Relaxed crystal structures

KFeSe2 (C2/c), relaxed in r2SCAN:
{"group": "C2/c", "cell": {"a": 10.887, "b": 10.881, "c": 15.406, "beta": 100.26}, "sites": [["K", "8f", 0.4646, 0.1877, 0.1118], ["K", "8f", 0.2155, 0.0613, 0.6127], ["Fe", "8f", 0.399, 0.1886, 0.8398], ["Fe", "8f", 0.1462, 0.0645, 0.3402], ["Se", "4e", 0, 0.9371, 0.25], ["Se", "4e", 0, 0.4393, 0.25], ["Se", "8f", 0.2049, 0.4377, 0.0711], ["Se", "8f", 0.2512, 0.1882, 0.2504], ["Se", "8f", 0.4533, 0.3121, 0.5626]]}

KFeSe2 (Cmc21), relaxed in r2SCAN:
{"group": "Cmc2_1", "cell": {"a": 13.331, "b": 18.658, "c": 6.949}, "sites": [["K", "4a", 0, 0.2479, 0], ["K", "8b", 0.2373, 0.4027, 0.014], ["Fe", "4a", 0, 0.4565, 0.6283], ["Fe", "8b", 0.1538, 0.2892, 0.5112], ["Se", "4a", 0, 0.2232, 0.4611], ["Se", "4a", 0, 0.4304, 0.9724], ["Se", "8b", 0.1588, 0.4147, 0.5165], ["Se", "8b", 0.2159, 0.2412, 0.8006]]}

KGaSe2 (Cmc21), no spin, relaxed in r2SCAN:
{"group": "Cmc2_1", "cell": {"a": 12.775, "b": 20.333, "c": 6.752}, "sites": [["K", "4a", 0, 0.2866, 0], ["K", "8b", 0.2453, 0.4296, 0.1356], ["Ga", "4a", 0, 0.4478, 0.7507], ["Ga", "8b", 0.163, 0.2857, 0.5601], ["Se", "4a", 0, 0.2393, 0.4451], ["Se", "4a", 0, 0.4428, 1.116], ["Se", "8b", 0.1672, 0.4013, 0.66], ["Se", "8b", 0.1966, 0.2073, 0.8247]]}

NaFeSe2 (Fddd), relaxed in r2SCAN:
{"group": "Fddd", "origin": 2, "cell": {"a": 17.939, "b": 18.891, "c": 19.822}, "sites": [["Na", "16e", 0.0019, 0.125, 0.125], ["Na", "16f", 0.125, 0.514, 0.125], ["Na", "32h", 0.1123, 0.2794, 0.0164], ["Fe", "32h", 0.0221, 0.1054, 0.3084], ["Fe", "32h", 0.1043, 0.0288, 0.8124], ["Se", "16g", 0.125, 0.125, 0.0172], ["Se", "16g", 0.125, 0.125, 0.5105], ["Se", "32h", 0.0068, 0.2873, 0.1318], ["Se", "32h", 0.0421, 0.0016, 0.3702], ["Se", "32h", 0.0878, 0.3287, 0.4979]]}

MgVSe2 (R-3m), relaxed in r2SCAN:
{"group": "R-3m", "cell": {"a": 3.806, "c": 18.81}, "sites": [["Mg", "3a", 0, 0, 0], ["V", "3b", 0, 0, 0.5], ["Se", "6c", 0, 0, 0.2481]]}

MnFeSe2 (I-42d), relaxed in HSE06:
{"group": "I-42d", "cell": {"a": 5.778, "c": 11.89}, "sites": [["Mn", "4a", 0, 0, 0], ["Fe", "4b", 0, 0, 0.5], ["Se", "8d", 0.2589, 0.25, 0.125]]}

RbFeSe2 (C2/c), relaxed in r2SCAN:
{"group": "C2/c", "cell": {"a": 10.968, "b": 10.973, "c": 16.068, "beta": 99.81}, "sites": [["Rb", "8f", 0.4637, 0.1872, 0.1082], ["Rb", "8f", 0.2147, 0.0614, 0.6075], ["Fe", "8f", 0.3979, 0.1893, 0.8355], ["Fe", "8f", 0.1445, 0.0643, 0.3362], ["Se", "4e", 0, 0.9386, 0.25], ["Se", "4e", 0, 0.4368, 0.25], ["Se", "8f", 0.2077, 0.4371, 0.0799], ["Se", "8f", 0.2493, 0.1878, 0.2507], ["Se", "8f", 0.456, 0.3123, 0.5708]]}

NaFeSe2 (P3m1), relaxed in r2SCAN:
{"group": "P3m1", "cell": {"a": 3.993, "c": 7.017}, "sites": [["Na", "1c", "2/3", "1/3", 0.691], ["Fe", "1b", "1/3", "2/3", 0.1346], ["Se", "1a", 0, 0, -0.0007], ["Se", "1b", "1/3", "2/3", 0.4518]]}

CsFeSe2 (C2/c), relaxed in r2SCAN:
{"group": "C2/c", "cell": {"a": 7.792, "b": 12.722, "c": 5.77, "beta": 111.48}, "sites": [["Cs", "4e", 0, 0.1439, 0.25], ["Fe", "4e", 0, 0.5014, 0.25], ["Se", "8f", 0.1839, 0.3962, 0.0933]]}

CsFeSe2 (Immm), relaxed in r2SCAN:
{"group": "Immm", "cell": {"a": 7.443, "b": 12.424, "c": 5.705}, "sites": [["Cs", "4g", 0, 0.3289, 0], ["Fe", "4i", 0, 0, 0.2482], ["Se", "4e", 0.2533, 0, 0], ["Se", "4h", 0, 0.1516, 0.5]]}
